Relaxed surfaces of ThRuGaH2 (P63/mmc)

Miller indices refer to the conventional cell with roughly a = 4.3 Å, c = 8.4 Å. A slab's termination, or an adsorbate's site, needn't be the most stable one. Unless it was free, the lattice is the bulk crystal's, which may come from another functional.

A (10-12) slab with N added as an adsorbate (12 Ga, 24 H, 1 N, 12 Ru and 12 Th atoms), relaxed in RPBE with the first 38 atoms held:
61
Lattice="8.8734 0 0 0 11.2258 0 0 0 24.5266" pbc="T T F"
H 2.218 10.521 6.882
H 6.655 10.521 6.882
H 2.218 3.94 7.424
H 6.655 3.94 7.424
Ga 0 6.174 7.658
Ga 4.437 6.174 7.658
Ru 2.218 0.596 8.012
Ru 6.655 0.596 8.012
Th 0 2.969 8.41
Th 4.437 2.969 8.41
Th 2.218 8.638 8.431
Th 6.655 8.638 8.431
Ru 2.218 5.248 8.551
Ru 6.655 5.248 8.551
Ga 0 10.941 8.622
Ga 4.437 10.941 8.622
H 2.218 1.981 9.08
H 6.655 1.981 9.08
H 0 7.826 9.255
H 4.437 7.826 9.255
H 2.218 6.529 9.77
H 6.655 6.529 9.77
Ru 0 9.108 10.424
Ru 4.437 9.108 10.424
H 0 1.527 10.458
H 4.437 1.527 10.458
Ga 2.218 3.663 10.542
Ga 6.655 3.663 10.542
Th 2.218 0.352 11.013
Th 6.655 0.352 11.013
Th 0 5.965 11.013
Th 4.437 5.965 11.013
Ga 2.218 8.267 11.484
Ga 6.655 8.267 11.484
Ru 0 2.823 11.602
Ru 4.437 2.823 11.602
H 0 10.404 11.568
H 4.437 10.404 11.568
H 2.253 5.383 12.297
H 6.621 5.383 12.298
H 4.437 4.169 12.608
H 0 4.092 12.756
H 2.241 9.887 12.892
H 6.633 9.887 12.892
Ga 4.437 0.915 13.374
Ga 0 1.093 13.417
Ru 2.229 6.671 13.477
Ru 6.645 6.671 13.477
Th 4.437 8.954 13.646
Th 0 9.081 13.617
Th 2.534 3.426 13.896
Th 6.339 3.425 13.896
Ru 2.184 0.036 13.963
Ru 6.69 0.036 13.963
Ga 0 5.864 14.311
Ga 4.437 5.874 14.569
H 2.191 8.008 14.576
H 6.683 8.008 14.576
N 4.437 3.888 14.945
H 2.144 1.302 15.13
H 6.73 1.302 15.13

A (10-12) slab (12 Ga, 24 H, 12 Ru and 12 Th atoms), relaxed in RPBE with the first 38 atoms held:
60
Lattice="8.8734 0 0 0 11.2258 0 0 0 24.5266" pbc="T T F"
H 2.218 10.521 6.882
H 6.655 10.521 6.882
H 2.218 3.94 7.424
H 6.655 3.94 7.424
Ga 0 6.174 7.658
Ga 4.437 6.174 7.658
Ru 2.218 0.596 8.012
Ru 6.655 0.596 8.012
Th 0 2.969 8.41
Th 4.437 2.969 8.41
Th 2.218 8.638 8.431
Th 6.655 8.638 8.431
Ru 2.218 5.248 8.551
Ru 6.655 5.248 8.551
Ga 0 10.941 8.622
Ga 4.437 10.941 8.622
H 2.218 1.981 9.08
H 6.655 1.981 9.08
H 0 7.826 9.255
H 4.437 7.826 9.255
H 2.218 6.529 9.77
H 6.655 6.529 9.77
Ru 0 9.108 10.424
Ru 4.437 9.108 10.424
H 0 1.527 10.458
H 4.437 1.527 10.458
Ga 2.218 3.663 10.542
Ga 6.655 3.663 10.542
Th 2.218 0.352 11.013
Th 6.655 0.352 11.013
Th 0 5.965 11.013
Th 4.437 5.965 11.013
Ga 2.218 8.267 11.484
Ga 6.655 8.267 11.484
Ru 0 2.823 11.602
Ru 4.437 2.823 11.602
H 0 10.404 11.568
H 4.437 10.404 11.568
H 2.223 5.407 12.264
H 6.65 5.407 12.264
H 0 4.097 12.78
H 4.437 4.103 12.778
H 2.223 9.947 12.95
H 6.65 9.947 12.95
Ga 0 0.988 13.396
Ga 4.437 0.978 13.405
Ru 2.218 6.695 13.484
Ru 6.656 6.695 13.484
Th 2.223 3.292 13.592
Th 6.65 3.292 13.592
Th 4.437 8.949 13.621
Th 0 8.972 13.617
Ru 2.214 0.111 14.011
Ru 6.659 0.111 14.011
Ga 0 5.77 14.374
Ga 4.437 5.758 14.383
H 2.213 7.998 14.612
H 6.66 7.998 14.612
H 2.202 1.412 15.141
H 6.671 1.412 15.141
